Relaxed surfaces of Ag2CdSiSeS3 (Cm)

Miller indices refer to the conventional cell with roughly a = 8.1 Å, b = 8.0 Å, c = 7.1 Å, beta = 124.6°. A slab's termination, or an adsorbate's site, needn't be the most stable one. Unless it was free, the lattice is the bulk crystal's, which may come from another functional.

A (001) slab (6 Ag, 3 Cd, 9 S, 3 Se and 3 Si atoms), relaxed in r2SCAN with the first 13 atoms held:
24
Lattice="5.6149 0 0 -0.0917 5.6141 0 0 0 31.9428" pbc="T T F"
Se 0.09 5.436 11.46
Ag 1.424 1.599 13.048
Ag 3.947 4.164 13.048
S 2.933 0.238 14.58
S 5.333 2.678 14.58
Si 4.172 1.419 15.868
Cd 1.308 4.237 15.89
S 5.403 0.209 17.125
Se 2.903 2.668 17.308
Ag 1.146 1.396 18.895
Ag 4.146 4.445 18.895
S 0.04 3.084 20.428
S 2.44 5.524 20.428
Ag 4.168 4.227 8.282
S 0.381 2.821 8.679
S 2.319 5.605 8.687
Cd 4.214 1.396 9.987
Si 1.369 4.195 10.012
S 2.624 2.999 11.277
Si 1.287 4.254 21.716
Cd 4.123 1.467 21.788
S 2.262 2.855 23.017
Se 0.389 0.117 23.205
Ag 4.024 4.265 23.575

A (010) slab (6 Ag, 3 Cd, 9 S, 3 Se and 3 Si atoms), relaxed in r2SCAN with the first 10 atoms held:
24
Lattice="7.055 0 0 -2.5764 6.6352 0 0 0 25.8738" pbc="T T F"
Ag 4.452 6.592 10.798
Ag 2.213 3.274 11.138
S 4.619 4.099 11.225
Cd 3.488 0.082 12.937
Se 5.915 1.144 12.937
Si 5.717 3.425 12.937
S 0.67 4.153 12.937
S 4.619 4.099 14.649
Ag 2.213 3.274 14.736
Ag 4.452 6.592 15.076
S 2.618 0.753 7.136
Ag 0.399 0.485 7.805
Se 1.312 4.43 8.791
Si 3.442 0.068 8.896
S 5.472 0.893 9.009
Cd -0.858 3.277 9.449
S 2.426 0.731 10.701
S 2.426 0.731 15.173
Cd -0.858 3.277 16.425
S 5.472 0.893 16.864
Si 3.442 0.068 16.978
Se 1.312 4.43 17.082
Ag 0.399 0.485 18.069
S 2.618 0.753 18.738

A (001) slab (6 Ag, 3 Cd, 9 S, 3 Se and 3 Si atoms), relaxed in r2SCAN with the first 11 atoms held:
24
Lattice="5.6149 0 0 -0.0917 5.6141 0 0 0 30.3552" pbc="T T F"
Se 0.09 5.436 11.46
Ag 1.424 1.599 13.048
Ag 3.947 4.164 13.048
S 2.933 0.238 14.58
S 5.333 2.678 14.58
Si 4.172 1.419 15.868
Cd 1.308 4.237 15.89
S 5.403 0.209 17.125
Se 2.903 2.668 17.308
Ag 1.146 1.396 18.895
Ag 4.146 4.445 18.895
Ag 0.841 1.072 7.398
Ag 4.465 4.756 7.398
S 0.103 3.042 8.685
S 2.483 5.461 8.685
Cd 4.213 1.38 10.01
Si 1.357 4.189 10.029
S 2.598 2.968 11.24
S 0.024 3.073 20.359
S 2.451 5.54 20.359
Si 1.292 4.253 21.663
Cd 4.084 1.506 21.83
S 2.468 3.096 22.95
Se 0.03 5.494 23.078

A (111) slab (8 Ag, 4 Cd, 12 S, 4 Se and 4 Si atoms), relaxed in r2SCAN with the first 13 atoms held:
32
Lattice="5.6149 0 0 2.7095 10.2204 0 0 0 26.5844" pbc="T T F"
S 3.003 1.016 11.086
Ag 7.099 9.14 11.493
Se 5.342 7.19 12.067
Cd 6.937 5.091 12.331
S 5.404 3.018 12.482
Ag 1.298 1.024 12.96
S 2.842 9.102 13.624
Si 4.073 7.39 13.962
S 2.912 5.621 14.298
Ag 4.298 3.525 14.705
Se 2.541 1.574 15.279
Cd 6.846 9.696 15.544
S 5.313 7.622 15.694
S 5.726 10.025 7.309
S 5.908 6.539 7.574
Si 6.595 8.392 8.127
Se 5.248 2.5 8.736
Ag 6.727 4.631 8.897
Cd 1.371 0.585 9.107
S 2.677 8.518 9.337
Ag 4.387 6.53 9.583
S 3.024 4.553 10.455
Si 4.183 2.765 10.733
Ag 1.553 5.799 16.542
S 5.664 3.538 16.807
Si 1.208 1.759 17.162
S 2.947 10.071 17.443
Ag 3.807 7.351 17.533
Cd 3.638 4.141 18.266
Ag 4.004 0.702 18.615
S 2.173 2.107 19.033
Se 2.311 6.148 19.057

A (110) slab (12 Ag, 6 Cd, 18 S, 6 Se and 6 Si atoms), relaxed in r2SCAN with the first 20 atoms held:
48
Lattice="7.0501 0 0 2.5882 10.3053 0 0 0 29.6229" pbc="T T F"
Cd 4.543 0.526 12.274
Cd 2.312 5.679 12.274
Se 5.701 2.766 13.087
Se 3.47 7.919 13.087
Ag 1.165 1.94 13.557
Ag 5.984 7.092 13.557
S 2.47 4.015 14.244
S 7.289 9.167 14.244
Si 4.493 3.626 14.831
Si 2.262 8.778 14.831
S 0.703 0.26 15.388
S 5.522 5.412 15.388
Ag 3.175 0.06 15.875
Ag 7.994 5.213 15.875
S 4.382 2.227 16.45
S 2.151 7.379 16.45
Cd 6.711 1.565 17.349
Cd 4.48 6.717 17.349
Se 7.869 3.805 18.161
Se 5.638 8.957 18.161
Se 7.884 7.042 7.755
Se 3.639 2.028 7.866
Cd 5.713 9.97 8.378
S 7.534 3.121 8.865
Ag 2.944 6.249 8.853
Ag 5.976 1.281 9.139
S 4.921 7.907 9.321
Si 2.359 2.69 9.695
Si 7.04 7.536 9.726
S 7.988 9.441 10.334
S 3.484 4.393 10.374
Ag 6.007 3.937 10.644
Ag 3.429 9.429 10.836
S 2.23 1.223 11.286
S 7.02 6.213 11.406
Ag 3.315 2.927 18.685
Ag 8.197 8.022 18.72
S 4.717 5.061 19.292
S 9.366 10.227 19.275
Si 4.362 10.008 19.878
Si 6.707 4.464 20.009
S 2.771 1.378 20.585
Ag 5.22 1.53 20.567
S 7.948 6.21 20.591
Ag 3.377 6.612 20.634
Cd 6.173 7.724 20.983
S 4.133 8.755 21.65
S 6.558 3.291 21.653
